Relaxed structures: Fd-3m Ge(110) on P63/m Si3N4(10-10)

4 cells of Ge(110) on 4 of Si3N4(10-10), with [1-10] along [1-213]; the film is strained by +1.7% and −4.2% in the plane and +1.4% along its normal. The learned potential PET-MAD placed the film on the substrate, for up to three pairs of terminations. DFT then relaxed up to 6 Å on each side of the interface, with the rest of the substrate held and the rest of the film rigid, and the same atoms of each slab alone.

The strained slab of Fd-3m Ge(110) alone (Ge88H8), relaxed in r2SCAN+rVV10:
96
Lattice="2.9027 7.5971 0 -8.7082 7.5971 0 0 0 35.84" pbc="T T F"
Ge -3.883 6.055 7.005
Ge -6.303 9.027 6.998
Ge -2.431 9.854 7.004
Ge -4.851 12.825 6.998
Ge -3.496 3.726 7.812
Ge -8.152 7.536 7.803
Ge -2.045 7.525 7.812
Ge -6.701 11.335 7.803
Ge -1.731 3.07 9.359
Ge 0.283 4.477 9.361
Ge -4.762 6.424 9.354
Ge -0.279 6.868 9.359
Ge 1.734 8.275 9.361
Ge -5.369 8.836 9.351
Ge -3.31 10.223 9.354
Ge -3.918 12.634 9.351
Ge 0.087 0.239 11.435
Ge -2.982 3.552 11.431
Ge 1.538 4.038 11.435
Ge -3.536 5.941 11.421
Ge -1.531 7.351 11.431
Ge -6.614 9.253 11.422
Ge -2.085 9.74 11.421
Ge -5.163 13.052 11.422
Ge -1.717 3.091 13.465
Ge 0.275 4.511 13.465
Ge -4.805 6.41 13.465
Ge -0.265 6.89 13.465
Ge 1.727 8.31 13.465
Ge -5.345 8.789 13.465
Ge -3.353 10.209 13.465
Ge -3.894 12.588 13.465
Ge -2.99 3.562 15.493
Ge -3.531 5.94 15.494
Ge -1.539 7.36 15.493
Ge -8.611 7.84 15.494
Ge -6.619 9.259 15.493
Ge -2.08 9.739 15.494
Ge -7.159 11.638 15.494
Ge -5.168 13.058 15.493
Ge -1.717 3.091 17.523
Ge 0.275 4.511 17.523
Ge -4.805 6.41 17.523
Ge -0.265 6.89 17.523
Ge 1.727 8.31 17.523
Ge -5.345 8.789 17.523
Ge -3.353 10.209 17.523
Ge -3.894 12.588 17.523
Ge -2.99 3.562 19.551
Ge -3.531 5.94 19.552
Ge -1.539 7.36 19.551
Ge -8.611 7.84 19.552
Ge -6.619 9.259 19.551
Ge -2.08 9.739 19.552
Ge -7.159 11.638 19.552
Ge -5.168 13.058 19.551
Ge -1.717 3.091 21.581
Ge 0.275 4.511 21.58
Ge -4.805 6.41 21.58
Ge -0.265 6.89 21.581
Ge 1.727 8.31 21.58
Ge -5.345 8.789 21.581
Ge -3.353 10.209 21.58
Ge -3.894 12.588 21.581
Ge -2.99 3.562 23.608
Ge -3.531 5.941 23.608
Ge -1.539 7.361 23.608
Ge -8.611 7.841 23.608
Ge -6.618 9.26 23.608
Ge -2.079 9.74 23.608
Ge -7.159 11.639 23.608
Ge -5.167 13.059 23.608
Ge -1.721 3.095 25.638
Ge 0.28 4.512 25.636
Ge -4.8 6.411 25.636
Ge -0.27 6.893 25.638
Ge 1.731 8.31 25.636
Ge -5.35 8.793 25.638
Ge -3.349 10.21 25.636
Ge -3.898 12.591 25.638
Ge -3 3.567 27.656
Ge -3.525 5.942 27.657
Ge -1.549 7.366 27.656
Ge -8.605 7.841 27.657
Ge -6.628 9.265 27.656
Ge -2.074 9.741 27.657
Ge -7.153 11.64 27.657
Ge -5.177 13.063 27.656
H -2.101 3.217 28.856
H 0.652 4.391 28.857
H -4.428 6.29 28.857
H -0.649 7.015 28.856
H 2.104 8.189 28.857
H -5.729 8.914 28.856
H -2.976 10.088 28.857
H -4.278 12.713 28.856
